Relaxed structures: amorphous SiO2/HfO2 with an oxide layer of 75% Nd and 25% Ta

Each slab has the added oxide between SiO2 below and HfO2 above. Learned potentials melted, quenched and relaxed it. DFT then relaxed only its middle, for up to 12 steps.

A slab (Hf24Nd6O110Si24Ta2), relaxed in r2SCAN:
166
Lattice="10.5 0 0 0 10.5 0 0 0 30" pbc="T T F"
O 6.931 1.698 5.392
O 6.355 4.455 5.622
O 7.755 9.486 5.616
O 8.863 3.273 5.741
O 6.727 7.056 5.891
Si 7.271 3.165 6.036
O 9.401 7.14 5.979
Si 6.895 0.259 6.194
O 0.881 2.665 6.229
O 5.298 10.439 6.196
O 4.234 6.1 6.306
Si 8.002 7.991 6.278
Si 5.842 5.8 6.437
O 1.516 6.285 6.445
O 3.029 1.208 6.814
O 3.01 3.944 6.836
Si 10.006 3.238 6.878
Si 2.876 5.554 7.03
Si 10.464 6.344 6.985
Si 2.219 2.569 7.148
O 10.113 4.796 7.324
Si 4.367 0.51 7.399
O 7.133 3.147 7.649
O 7.339 0.576 7.752
O 8.03 8.326 7.863
O 6.109 5.636 8.024
O 9.803 2.257 8.197
O 5.075 1.674 8.302
O 10.271 7.116 8.409
O 4.183 9.731 8.362
Si 6.678 1.872 8.519
O 2.779 5.827 8.63
O 1.797 2.549 8.728
Si 8.895 7.682 9.068
Si 0.403 1.951 9.348
Si 6.764 5.647 9.534
O 8.247 6.272 9.53
O 0.436 0.34 9.663
O 2.572 8.405 9.723
Si 2.441 6.773 9.918
Si 3.758 9.538 9.924
O 7.126 1.736 10.041
O 9.081 8.885 10.107
O 6.707 4.219 10.309
O 6.044 6.678 10.517
O 3.699 0.492 10.693
O 10.441 2.697 10.701
O 1.042 6.535 10.708
Si 10.112 9.947 10.765
O 3.579 6.32 10.979
O 4.745 8.786 10.971
Si 6.883 2.857 11.181
Si 4.857 7.232 11.406
O 9.381 0.508 11.744
O 0.569 9.016 11.673
O 5.399 2.527 11.863
Si 9.685 2.094 12.019
Si 0.569 7.392 12.009
Si 4.184 1.318 12.073
O 8.191 2.785 12.152
O 9.531 6.952 12.386
O 2.837 2.141 12.464
O 4.851 7.132 12.997
O 7.155 5.455 13.101
O 0.223 2.262 13.243
O 4.677 0.376 13.267
O 1.59 7.403 13.258
Si 8.287 6.519 13.431
Nd 4.9 4.794 13.579
Si 1.802 2.157 13.772
O 7.617 7.994 13.82
Nd 3.688 8.924 14.006
O 2.237 3.508 14.534
O 2.001 0.763 14.603
O 9.253 6.179 14.723
Nd 0.154 8.228 14.943
O 5.55 3.352 15.101
Si 7.02 8.584 15.223
O 7.376 10.193 15.382
O 5.443 8.396 15.528
O 4.208 5.5 15.747
O 2.283 8.657 15.744
Nd 5.661 1.186 16.093
O 10.356 10.096 16.245
O 7.18 5.421 16.422
O 8.086 8.039 16.373
Hf 1.861 0.186 16.65
Nd 1.923 4.274 16.613
O 3.861 0.014 16.713
O 10.025 4.326 16.719
Ta 9.04 5.827 16.674
Ta 5.527 4.489 16.764
O 0.164 7.018 16.816
O 1.066 2.088 16.971
Hf 8.575 9.931 17.176
O 6.752 2.948 17.31
O 4.037 3.254 17.456
Nd 3.806 8.001 17.566
O 6.865 0.179 18.065
O 5.23 5.748 18.301
O 1.78 9.045 18.32
O 2.175 6.346 18.535
O 9.238 0.916 18.579
O 9.136 6.158 18.625
O 9.307 8.82 18.648
O 2.225 0.964 18.773
Hf 0.403 2.136 18.902
Hf 0.393 7.545 18.878
Hf 7.538 2.251 19.003
O 1.784 3.624 19.21
O 5.546 1.757 19.343
Hf 3.7 2.404 19.289
O 9.405 3.349 19.479
O 4.168 9.231 19.608
O 7.073 4.025 19.944
Hf 2.248 10.031 20.216
Hf 5.803 10.343 20.187
Hf 8.867 5.112 20.289
Hf 2.346 5.298 20.255
Hf 5.617 5.423 20.255
Hf 9.145 10.031 20.342
O 4.042 4.022 20.373
O 7.351 9.17 20.44
O 0.493 8.886 20.53
O 0.391 6.104 20.597
O 0.446 1.028 20.665
O 3.735 0.98 20.83
O 7.599 1.145 20.755
O 7.352 6.375 20.797
O 3.901 6.513 20.776
O 2.151 5.16 22.402
O 5.657 5.162 22.4
O 9.16 5.155 22.4
O 2.157 10.411 22.405
O 5.659 10.412 22.404
O 9.155 10.405 22.402
O 2.158 2.436 22.593
O 5.657 2.438 22.591
O 9.157 2.431 22.596
O 2.157 7.686 22.594
O 5.656 7.688 22.591
O 9.158 7.683 22.593
Hf 0.407 1.317 22.885
Hf 3.907 1.321 22.886
Hf 7.406 1.318 22.887
Hf 0.406 6.566 22.886
Hf 3.905 6.572 22.883
Hf 7.406 6.569 22.881
Hf 2.156 3.904 23.984
Hf 5.657 3.905 23.982
Hf 9.157 3.903 23.985
Hf 2.157 9.153 23.986
Hf 5.658 9.154 23.985
Hf 9.157 9.152 23.985
O 0.408 2.752 24.411
O 3.907 2.755 24.411
O 7.404 2.755 24.411
O 0.404 5.194 24.361
O 3.905 5.196 24.352
O 7.406 5.196 24.352
O 0.407 8.002 24.413
O 3.908 8.004 24.412
O 7.406 8.003 24.408
O 0.405 10.443 24.357
O 3.907 10.445 24.356
O 7.407 10.445 24.36

A slab (Hf24Nd6O110Si24Ta2), relaxed in r2SCAN:
166
Lattice="10.5 0 0 0 10.5 0 0 0 30" pbc="T T F"
O 0.493 5.216 5.39
O 2.573 7.153 5.578
O 10.473 7.84 5.833
O 10.097 2.412 5.994
Si 1.056 6.641 6.016
O 5.292 7.533 6.098
O 3.752 9.564 6.13
O 7.954 8.522 6.243
Si 0.107 3.94 6.382
Si 3.743 7.962 6.43
O 7.368 5.939 6.458
O 5.491 1.182 6.597
Si 6.806 7.455 6.714
O 10.063 10.273 6.72
Si 9.496 8.738 6.786
O 2.925 1.389 6.869
Si 4.159 0.345 7.022
O 8.011 1.134 7.13
Si 9.605 1.288 7.102
O 1.523 3.655 7.086
O 6.892 3.44 7.251
O 9.396 4.462 7.32
Si 6.64 1.864 7.528
Si 7.82 4.749 7.483
O 1.114 6.364 7.608
Si 2.595 2.684 7.76
O 3.295 7.754 7.995
O 3.906 3.559 8.079
O 6.683 7.696 8.325
O 9.544 8.254 8.347
O 5.128 5.672 8.547
O 10.08 1.79 8.596
O 4.412 10.347 8.559
Si 2.109 6.927 8.74
O 7.615 5.301 9.002
O 6.284 1.548 9.093
O 2.072 2.208 9.196
Si 4.027 4.717 9.2
Si 6.416 6.373 9.21
O 2.72 5.63 9.479
Si 0.563 2.365 9.71
O 1.24 7.861 9.697
Si 5.274 0.456 9.824
Si 10.117 7.723 9.82
O 0.395 3.925 10.025
O 9.688 6.208 10.222
O 4.518 4.197 10.626
O 6.298 10.06 10.646
O 4.28 1.255 10.843
O 6.237 6.642 10.789
O 0.185 1.331 10.888
Si 9.765 4.707 10.903
O 8.625 3.63 11.209
O 9.817 8.619 11.193
Nd 8.018 0.678 11.516
Si 4.049 4.484 12.132
Si 0.89 1.028 12.329
O 2.506 4.882 12.275
O 1.244 9.951 12.316
Si 3.876 1.602 12.375
O 2.266 1.814 12.433
O 10.407 4.958 12.439
Si 6.298 6.423 12.407
O 1.273 7.214 12.351
Si 0.397 8.578 12.508
O 4.356 3.104 12.891
Si 1.281 5.697 12.949
O 4.871 5.672 12.883
O 7.488 5.564 12.962
O 7.021 1.889 13.085
O 6.228 7.883 13.099
O 10.204 1.518 13.308
O 8.174 9.75 13.338
O 4.495 0.602 13.433
Nd 8.442 3.638 13.567
O 10.461 8.633 14.058
Si 7.211 8.697 14.098
O 1.427 5.656 14.538
Hf 5.906 1.201 14.728
Nd 9.614 0.256 15.123
O 7.947 7.663 15.133
O 6.299 9.633 15.074
Nd 3.798 5.104 15.482
O 7.794 1.598 15.614
O 5.387 3.022 15.643
O 8.127 4.494 15.774
O 1.429 0.589 15.921
O 3.122 7.356 15.854
Nd 0.874 7.528 15.891
O 2.562 3.174 15.956
O 4.618 0.58 16.368
O 10.06 2.377 16.524
O 5.612 6.319 16.553
Hf 7.733 6.307 16.557
Nd 4.691 8.706 16.581
Ta 1.403 2.102 16.903
O 10.008 9.33 16.946
Hf 8.135 2.981 17.118
O 9.71 6.374 17.149
Hf 4.684 2.268 17.36
O 6.533 1.972 18.049
O 4.229 4.335 18.05
O 7.07 4.675 18.231
O 2.845 2.173 18.34
O 1.273 4.379 18.271
O 7.173 7.402 18.294
O 1.537 7.404 18.382
Ta 9.985 9.965 18.646
O 0.996 0.616 18.726
Hf 5.416 5.983 18.692
O 4.377 7.83 18.723
O 8.427 0.405 18.799
O 9.158 3.344 18.856
Hf 0.18 5.945 18.853
O 4.61 0.654 19.327
Hf 2.708 4.168 19.605
O 9.705 8.428 19.636
Hf 6.568 0.771 19.754
Hf 2.697 0.772 19.967
Hf 2.806 7.515 19.954
Hf 7.95 4.234 20.056
O 3.929 5.746 20.081
O 9.134 5.904 20.12
Hf 7.901 7.641 20.125
O 1.525 5.86 20.463
O 6.634 5.972 20.472
O 2.148 9.395 20.465
O 6.88 9.371 20.496
O 2.038 2.518 20.622
O 6.867 2.531 20.573
O 5.205 0.679 22.167
O 10.456 0.677 22.163
O 5.205 4.183 22.169
O 10.457 4.178 22.159
O 5.205 7.679 22.17
O 10.454 7.677 22.16
O 2.485 0.676 22.367
O 7.735 0.676 22.353
O 2.486 4.175 22.363
O 7.735 4.176 22.355
O 2.485 7.678 22.365
O 7.732 7.674 22.361
Hf 1.372 2.425 22.648
Hf 6.62 2.425 22.645
Hf 1.373 5.926 22.645
Hf 1.371 9.425 22.648
Hf 6.62 9.426 22.647
Hf 6.618 5.923 22.652
Hf 9.206 0.674 23.745
Hf 9.208 4.173 23.744
Hf 9.209 7.672 23.746
Hf 3.959 0.676 23.755
Hf 3.958 4.176 23.756
Hf 3.958 7.676 23.757
O 0.003 2.428 24.119
O 5.255 2.429 24.121
O 0.004 5.923 24.116
O 5.255 5.927 24.131
O 0.004 9.422 24.119
O 5.257 9.428 24.125
O 2.813 2.426 24.18
O 8.062 2.423 24.168
O 2.812 5.926 24.176
O 8.063 5.922 24.174
O 2.814 9.427 24.179
O 8.063 9.427 24.169

A slab (Hf24Nd6O110Si24Ta2), relaxed in r2SCAN:
166
Lattice="10.5 0 0 0 10.5 0 0 0 30" pbc="T T F"
O 1.396 0.926 5.465
O 4.021 1.155 5.507
O 2.792 8.955 5.512
O 6.609 2.054 5.66
O 0.823 3.657 5.77
Si 2.76 0.124 5.925
O 9.337 1.757 5.912
O 4.731 3.863 6.035
O 4.261 6.503 5.962
Si 0.438 2.083 6.155
Si 5.057 2.26 6.193
Si 2.963 7.455 6.343
O 1.676 6.366 6.359
O 9.622 5.495 6.572
Si 7.914 2.068 6.665
Si 0.707 5.04 6.709
Si 5.08 5.308 6.76
O 6.716 5.609 6.773
Si 8.201 5.135 7.342
O 8.079 3.522 7.37
O 2.84 0.066 7.544
O 0.707 1.94 7.737
O 5.08 1.998 7.806
O 3.342 8.028 7.82
O 7.493 1.018 7.856
O 5.368 9.921 8.119
O 1.086 4.467 8.221
O 4.499 5.243 8.289
Si 3.788 9.513 8.313
Si 6.01 0.874 8.535
O 8.447 5.785 8.799
Si 0.792 3.009 8.94
O 9.831 2.892 9.681
O 3.343 9.817 9.841
O 2.011 2.558 9.852
Si 4.576 5.113 9.898
O 9.219 8.065 9.865
Si 9.372 6.445 9.983
O 5.864 1.126 10.11
O 5.353 3.732 10.202
O 0.505 6.207 10.213
O 9.151 0.302 10.312
O 3.056 5.149 10.567
Si 9.12 1.887 10.743
O 5.412 6.29 10.702
O 0.846 9.315 10.768
Si 9.724 9.337 10.777
Si 6.045 2.479 11.031
O 7.673 2.558 11.094
Si 2.419 9.564 11.14
Si 1.582 5.515 11.215
O 8.73 5.732 11.279
O 3.15 8.224 11.698
Nd 2.908 2.407 11.825
O 0.957 4.116 11.751
O 9.981 1.961 12.115
Si 5.857 6.526 12.244
O 9.105 9.026 12.239
O 2.474 0.232 12.254
O 5.16 2.418 12.353
O 6.688 7.891 12.542
O 1.859 6.275 12.638
O 6.76 5.272 12.837
Si 8.428 5.396 12.825
Si 0.123 3.232 12.885
Si 3.021 7.354 13.04
O 4.49 6.506 13.197
Si 8.148 8.233 13.263
O 9.376 4.192 13.375
O 8.761 6.759 13.631
O 1.345 2.623 13.736
O 2.733 8.235 14.32
O 8.015 9.102 14.603
Nd 1.881 0.291 14.733
O 0.196 9.201 14.817
O 4.173 0.101 15.117
O 9.215 0.92 15.221
Nd 4.938 4.851 15.296
O 7.285 4.368 15.432
Si 9.301 9.819 15.407
O 3.286 6.196 15.988
Nd 4.519 8.32 16.074
O 6.23 6.584 16.152
Nd 1.117 7.43 16.223
O 5.467 2.603 16.256
O 9.383 6.735 16.253
O 2.639 1.749 16.41
Nd 7.869 2.299 16.402
Ta 7.946 5.723 16.619
Ta 4.344 1.128 16.69
O 2.464 9.239 16.839
O 9.191 4.139 17.042
O 9.347 9.45 16.957
O 5.764 10.144 17.075
O 3.933 0.438 18.6
O 7.529 5.581 18.551
O 0.726 8.117 18.553
O 4.357 8.297 18.596
O 7.815 0.333 18.75
O 0.847 2.96 18.749
O 4.249 2.976 18.713
O 7.592 3.003 18.715
O 0.85 5.457 18.69
O 7.702 8.253 18.721
O 0.728 0.165 18.811
O 4.269 5.444 18.814
Hf 2.416 9.426 18.884
Hf 9.483 9.44 18.934
Hf 9.688 4.115 18.981
Hf 6.117 9.471 18.966
Hf 5.914 4.123 19.227
Hf 2.521 4.158 19.156
Hf 0.74 6.831 20.21
Hf 4.27 6.908 20.22
Hf 0.748 1.525 20.271
Hf 4.176 1.563 20.297
Hf 7.748 1.592 20.291
Hf 7.739 6.88 20.252
O 9.491 2.678 20.42
O 2.496 7.948 20.357
O 9.514 7.951 20.436
O 5.994 7.955 20.521
O 5.921 0.192 20.619
O 2.507 2.736 20.593
O 5.94 2.715 20.63
O 9.444 5.428 20.589
O 2.519 0.172 20.707
O 9.469 0.184 20.723
O 2.473 5.429 20.721
O 6.059 5.433 20.728
O 0.731 1.321 22.377
O 4.24 1.321 22.379
O 7.73 1.322 22.38
O 0.735 6.572 22.377
O 4.239 6.57 22.378
O 7.732 6.572 22.378
O 0.735 4.041 22.566
O 4.237 4.04 22.568
O 7.739 4.042 22.57
O 0.731 9.293 22.58
O 4.234 9.292 22.577
O 7.729 9.291 22.579
Hf 2.486 5.155 22.855
Hf 5.987 5.158 22.855
Hf 9.486 5.156 22.856
Hf 2.482 10.403 22.861
Hf 5.982 10.408 22.866
Hf 9.479 10.405 22.863
Hf 0.733 2.569 23.96
Hf 4.235 2.569 23.962
Hf 7.735 2.57 23.964
Hf 0.731 7.815 23.966
Hf 4.233 7.816 23.966
Hf 7.729 7.816 23.968
O 2.483 1.27 24.333
O 5.983 1.273 24.343
O 9.48 1.27 24.336
O 2.482 6.516 24.333
O 5.984 6.518 24.337
O 9.483 6.518 24.335
O 2.484 3.711 24.38
O 5.985 3.716 24.381
O 9.487 3.714 24.386
O 2.482 8.959 24.389
O 5.98 8.963 24.395
O 9.479 8.96 24.391

A slab (Hf24Nd6O110Si24Ta2), relaxed in r2SCAN:
166
Lattice="10.5 0 0 0 10.5 0 0 0 29" pbc="T T F"
O 1.267 0.123 5.077
O 2.345 2.781 5.249
O 0.49 7.967 5.181
O 6.557 0.323 5.271
O 9.202 10.196 5.317
O 3.813 0.568 5.389
O 9.549 5.747 5.569
Si 0.176 9.542 5.649
Si 2.338 1.19 5.706
O 1.743 5.409 5.734
O 5.148 8.707 5.678
O 7.135 4.186 5.895
Si 5.132 10.328 5.934
O 4.388 4.452 5.962
Si 0.481 6.482 5.967
O 7.004 6.656 5.99
Si 2.765 4.144 6.104
Si 7.849 10.387 6.202
Si 8.097 5.47 6.27
Si 6.256 7.944 6.609
Si 5.749 4.013 6.785
O 7.51 8.94 6.873
O 1.971 1.234 7.29
O 5.652 2.505 7.339
O 0.181 9.492 7.263
O 7.8 0.941 7.463
O 0.517 6.892 7.541
O 5.297 0.058 7.56
O 2.685 3.723 7.674
O 8.501 5.274 7.846
O 5.387 7.601 7.939
Si 6.307 1.23 8.111
O 5.978 4.854 8.176
Si 0.326 8.301 8.331
Si 2.272 2.344 8.419
Si 7.349 5.222 8.977
O 0.921 2.336 9.296
O 9.536 8.293 9.318
O 1.619 8.559 9.299
O 3.472 1.92 9.43
Si 5.663 7.445 9.539
O 6.355 1.402 9.68
O 7.073 6.652 9.661
O 7.757 4.221 10.168
O 4.446 6.59 10.186
O 5.876 8.765 10.47
O 2.04 5.769 10.832
Si 1.778 9.043 10.846
O 2.402 0.002 10.917
Si 3.142 1.422 10.944
Si 0.597 2.54 10.883
Si 9.574 8.038 10.925
O 0.098 4.061 10.95
O 9.96 6.498 11.181
Si 6.115 1.364 11.253
Si 3.319 6.603 11.329
O 10.055 1.552 11.535
O 0.306 8.938 11.544
O 2.092 2.439 11.637
Si 0.621 5.432 11.563
O 4.571 1.296 11.686
Si 7.433 4.155 11.746
O 2.826 8.104 11.653
O 8.216 8.418 11.672
O 6.955 0.157 11.917
Si 6.719 9.009 11.872
O 6.858 2.619 11.952
O 6.296 5.245 12.123
O 8.6 4.17 12.825
O 3.851 5.984 12.765
O 0.845 5.348 13.156
O 6.002 8.633 13.227
Nd 8.708 1.563 13.311
Si 5.166 5.114 13.277
O 4.843 3.614 13.63
O 9.354 6.926 14.313
O 9.105 9.995 14.251
Hf 9.726 4.864 14.455
O 1.447 8.491 14.584
O 5.56 5.898 14.671
O 9.866 2.828 14.809
Ta 10.055 8.539 14.815
Nd 2.637 6.203 15.135
O 3.879 0.592 15.329
O 7.033 1.073 15.306
Nd 5.883 9.552 15.344
Nd 5.225 2.474 15.568
O 0.765 5.044 15.689
O 8.055 4.883 15.79
Hf 2.418 9.852 15.836
O 0.883 0.576 15.914
Nd 1.494 2.84 15.876
O 7.312 7.833 16.023
O 3.754 8.162 15.996
O 3.494 4.236 16.062
Ta 6.712 6.142 16.2
O 10.028 8.701 16.653
Nd 9.124 0.997 16.95
O 5.251 6.115 17.52
O 10.405 2.943 17.598
O 5.138 2.825 17.837
O 2.353 9.467 17.803
O 5.224 9.557 17.799
O 7.845 2.811 17.907
O 2.62 6.236 17.866
O 2.445 2.763 17.983
O 7.725 6.129 18.003
O 10.23 6.146 17.98
O 8.016 9.657 18.024
Hf 3.814 8.004 18.133
Hf 3.713 4.33 18.16
Hf 9.023 7.847 18.219
Hf 9.139 4.403 18.272
O 10.481 0.758 19.009
Hf 6.468 2.826 19.347
Hf 6.509 9.568 19.335
Hf 1.076 2.551 19.388
Hf 1.187 6.192 19.413
Hf 6.299 6.155 19.522
O 10.485 8.149 19.492
Hf 1.257 9.806 19.495
O 5.182 7.816 19.627
O 10.461 4.341 19.746
O 5.156 4.529 19.667
O 7.015 0.951 19.855
O 2.46 4.52 19.867
O 7.734 4.45 19.904
O 2.5 7.927 19.877
O 7.719 7.884 19.897
O 2.368 0.94 20.004
O 1.255 2.69 21.572
O 6.501 2.696 21.577
O 1.246 6.194 21.576
O 6.498 6.19 21.562
O 1.248 9.684 21.578
O 6.501 9.685 21.571
O 3.779 2.688 21.771
O 9.027 2.692 21.765
O 3.772 6.189 21.764
O 9.025 6.192 21.775
O 3.776 9.688 21.765
O 9.026 9.693 21.778
Hf 2.663 0.938 22.057
Hf 7.914 0.942 22.061
Hf 2.662 4.439 22.055
Hf 7.911 4.442 22.056
Hf 2.658 7.939 22.059
Hf 7.913 7.941 22.056
Hf 5.249 6.189 23.147
Hf 5.247 2.689 23.16
Hf 10.498 2.692 23.154
Hf 10.496 6.191 23.163
Hf 5.247 9.686 23.153
Hf 10.499 9.69 23.165
O 1.292 0.941 23.528
O 6.54 0.939 23.529
O 1.291 4.442 23.527
O 6.541 4.446 23.528
O 1.29 7.941 23.537
O 6.54 7.936 23.524
O 4.101 0.937 23.584
O 9.352 0.948 23.589
O 4.1 4.44 23.581
O 9.349 4.439 23.585
O 4.1 7.939 23.58
O 9.348 7.942 23.59

A slab (Hf24Nd6O110Si24Ta2), relaxed in r2SCAN:
166
Lattice="10.5 0 0 0 10.5 0 0 0 30" pbc="T T F"
O 7.506 3.908 5.363
O 10.264 2.8 5.641
O 5.923 6.235 5.553
Si 8.931 3.667 6.149
Si 6.281 4.722 6.124
O 4.933 3.802 6.196
O 3.517 6.931 6.182
O 5.306 8.948 6.195
O 1.143 0.468 6.271
O 2.437 2.69 6.277
Si 5.055 7.336 6.418
O 4.754 1.205 6.488
O 9.44 5.187 6.459
Si 0.943 2.064 6.556
O 1.452 8.335 6.677
Si 3.985 2.627 6.825
O 1.377 5.684 7.002
Si 2.263 7.018 7.185
Si 4.836 10.209 7.153
Si 1.723 9.815 7.256
O 8.547 2.899 7.532
O 6.855 5.044 7.614
O 3.308 9.922 7.581
Si 10.419 5.594 7.68
O 5.298 7.05 8.006
O 0.447 2.175 8.126
O 3.798 2.827 8.43
O 10.167 6.987 8.457
O 5.816 10.239 8.459
Si 6.586 6.3 8.598
Si 9.658 3 8.711
O 7.691 7.498 8.663
O 1.031 9.946 8.677
O 2.628 7.058 8.765
O 10.247 4.505 8.863
Si 9.063 7.486 9.516
Si 5.613 0.545 9.853
O 6.598 1.873 9.866
Si 3.535 2.514 9.987
O 4.057 0.95 10.081
O 9.165 2.328 10.073
O 6.399 5.765 10.117
O 9.541 8.922 10.069
Si 0.603 9.439 10.162
Si 2.442 6.932 10.355
O 2.073 2.903 10.503
O 1.665 5.532 10.678
O 8.854 6.415 10.729
Si 7.759 2.434 10.84
O 1.448 8.187 10.773
O 4.563 3.271 11.026
O 3.842 7.029 11.097
O 6.087 10.223 11.183
O 0.672 0.109 11.267
Si 7.536 5.619 11.27
O 7.742 3.968 11.407
Ta 1.507 4.138 12.004
O 7.719 1.558 12.232
Si 6.443 0.538 12.545
O 0.523 2.413 12.593
Si 4.523 3.019 12.643
Si 0.782 0.833 12.709
O 7.149 6.095 12.736
O 10.409 4.893 12.769
O 5.255 1.561 12.989
Nd 4.788 6.678 13.001
O 2.932 3.079 13.058
O 2.453 5.517 13.119
O 5.114 4.296 13.388
O 2.115 0.275 13.525
O 6.848 9.9 13.623
O 10.042 0.312 13.676
Nd 8.493 3.946 13.922
O 3.698 8.535 13.853
Nd 0.384 6.808 14.098
Si 2.717 9.592 14.501
Hf 3.059 4.485 14.808
O 8.724 8.053 14.781
Si 7.694 9.265 14.884
Si 9.694 0.862 15.154
O 1.402 8.831 15.189
O 9.4 2.401 15.375
O 4.005 2.732 15.502
O 9.552 5.393 15.491
O 8.339 0.074 15.613
O 1.86 6.036 15.6
O 1.46 3.601 15.66
O 4.615 5.376 15.748
O 7.153 3.716 15.77
O 3.502 10.329 15.795
O 6.547 8.789 15.966
O 0.365 0.461 16.222
Hf 5.325 3.76 16.604
Hf 5.283 10.181 16.696
Nd 2.317 1.859 16.794
Hf 0.667 5.082 16.912
Nd 8.088 6.666 16.904
O 10.452 7.332 17.003
Ta 0.547 9.106 17.009
O 5.718 1.433 17.429
Nd 8.509 2.941 17.617
O 3.622 3.644 17.985
O 0.726 3.291 18.076
O 6.552 4.51 18.12
O 1.936 9.506 18.146
O 9.569 9.618 18.106
O 9.319 5.105 18.192
O 1.866 5.65 18.508
O 5.332 9.568 18.512
O 7.841 1.559 19.23
O 8.297 7.424 19.214
O 2.381 1.583 19.274
Hf 2.273 3.662 19.392
O 5.514 6.742 19.356
Hf 6.037 1.074 19.615
Hf 5.661 4.773 19.863
O 5.276 2.781 19.952
Hf 9.166 9.111 19.959
Hf 2.28 10.298 20.031
Hf 9.262 5.851 20.076
O 3.239 8.133 20.118
Hf 1.97 6.622 20.224
O 0.128 7.494 20.213
Hf 5.292 8.43 20.193
O 3.573 4.965 20.55
O 0.557 4.879 20.616
O 7.521 4.92 20.643
O 7.199 9.661 20.551
O 0.381 10.078 20.637
O 4.207 10.323 20.674
O 2.148 0.984 22.284
O 5.649 0.988 22.284
O 9.149 0.983 22.286
O 2.147 6.232 22.268
O 5.645 6.236 22.268
O 9.151 6.232 22.272
O 2.148 3.702 22.469
O 5.65 3.707 22.471
O 9.152 3.703 22.467
O 2.148 8.957 22.476
O 5.65 8.961 22.479
O 9.148 8.957 22.475
Hf 3.898 4.819 22.75
Hf 7.402 4.819 22.748
Hf 0.401 4.819 22.75
Hf 0.399 10.071 22.767
Hf 3.898 10.071 22.767
Hf 7.4 10.073 22.769
Hf 2.149 2.234 23.867
Hf 5.65 2.237 23.866
Hf 9.151 2.237 23.866
Hf 2.147 7.478 23.858
Hf 5.648 7.479 23.858
Hf 9.148 7.481 23.859
O 0.402 0.937 24.243
O 3.9 0.937 24.242
O 7.4 0.939 24.243
O 0.402 6.183 24.227
O 3.897 6.182 24.226
O 7.397 6.184 24.221
O 0.399 3.381 24.285
O 3.898 3.38 24.283
O 7.402 3.382 24.281
O 0.396 8.625 24.289
O 3.897 8.623 24.287
O 7.399 8.625 24.291
